Relaxed structures from a DFT study of N2O adsorbed on θ-TaN(0001), with a full layer of NH in the places of the next N

They can include metastable forms and reference structures, such as a clean host or a free molecule. Learned potentials proposed many of the starting structures, and made any amorphous part.

A slab (H12N48Ta48), relaxed in r2SCAN+rVV10 with the first 36 atoms held:
108
Lattice="10.1499 0 0 -5.0749 8.79 0 0 0 28" pbc="T T F"
Ta 0 0 5
Ta 5.075 0 5
Ta 2.537 1.465 5
Ta 7.612 1.465 5
Ta 0 2.93 5
Ta 5.075 2.93 5
Ta -2.537 4.395 5
Ta 2.537 4.395 5
Ta 0 5.86 5
Ta 5.075 5.86 5
Ta -2.537 7.325 5
Ta 2.537 7.325 5
N 3.383 0 6.44
N 8.458 0 6.44
N 0.846 1.465 6.44
N 5.921 1.465 6.44
N -1.692 2.93 6.44
N 3.383 2.93 6.44
N 0.846 4.395 6.44
N 5.921 4.395 6.44
N -1.692 5.86 6.44
N 3.383 5.86 6.44
N -4.229 7.325 6.44
N 0.846 7.325 6.44
Ta 0 0 7.88
Ta 5.075 0 7.88
Ta 2.537 1.465 7.88
Ta 7.612 1.465 7.88
Ta 0 2.93 7.88
Ta 5.075 2.93 7.88
Ta -2.537 4.395 7.88
Ta 2.537 4.395 7.88
Ta 0 5.86 7.88
Ta 5.075 5.86 7.88
Ta -2.537 7.325 7.88
Ta 2.537 7.325 7.88
N 3.381 0.003 9.309
N 8.452 0.01 9.326
N 0.841 1.464 9.305
N 5.932 1.464 9.326
N 3.38 2.926 9.308
N 8.452 2.919 9.326
N 0.843 4.398 9.309
N 5.923 4.39 9.305
N -1.688 5.859 9.309
N 3.387 5.859 9.309
N 0.848 7.329 9.305
N 5.919 7.32 9.308
Ta 5.068 0.009 10.762
Ta 2.522 1.464 10.759
Ta -0.005 2.939 10.763
Ta 5.068 2.921 10.762
Ta -2.527 4.396 10.763
Ta 2.538 4.395 10.757
Ta 5.082 5.846 10.759
Ta 0.008 5.874 10.759
Ta -2.538 7.325 10.757
Ta 2.549 7.323 10.762
Ta 5.071 8.779 10.762
Ta 7.613 1.465 10.886
N 5.823 1.463 12.142
N -1.645 3.011 12.143
N 3.431 8.704 12.142
N 3.376 0.004 12.167
N 0.814 1.464 12.179
N 3.377 2.925 12.167
N 0.842 4.402 12.166
N 5.936 4.366 12.179
N -1.684 5.86 12.166
N 3.39 5.856 12.167
N 5.92 7.317 12.167
N 0.861 7.352 12.179
Ta 5.031 0.037 13.622
Ta 2.497 1.465 13.619
Ta 5.029 2.889 13.621
Ta -0.012 2.988 13.622
Ta -2.481 4.413 13.622
Ta 2.535 4.395 13.607
Ta 5.095 5.825 13.619
Ta 0.02 5.894 13.618
Ta -2.537 7.323 13.607
Ta 2.592 7.305 13.622
Ta 5.063 8.73 13.621
N 0.751 1.462 14.835
N 3.35 2.929 14.848
N 5.966 4.311 14.835
N 0.861 4.422 14.848
N 3.4 5.829 14.846
N -1.676 5.886 14.848
N 5.936 7.295 14.848
N 0.892 7.405 14.836
N -1.726 8.789 14.847
N 5.718 1.465 15.085
N -1.592 3.103 15.087
N 3.485 8.613 15.085
Ta 7.611 1.462 15.485
H 0.692 1.463 15.849
H 5.997 4.261 15.849
H 0.92 7.452 15.85
H 3.39 2.988 15.857
H 0.888 4.365 15.857
H 3.337 5.836 15.857
H -1.739 5.882 15.858
H -4.183 7.36 15.857
H -1.688 8.737 15.857
H 5.179 1.466 15.965
H -1.32 3.572 15.964
H 3.758 8.149 15.964
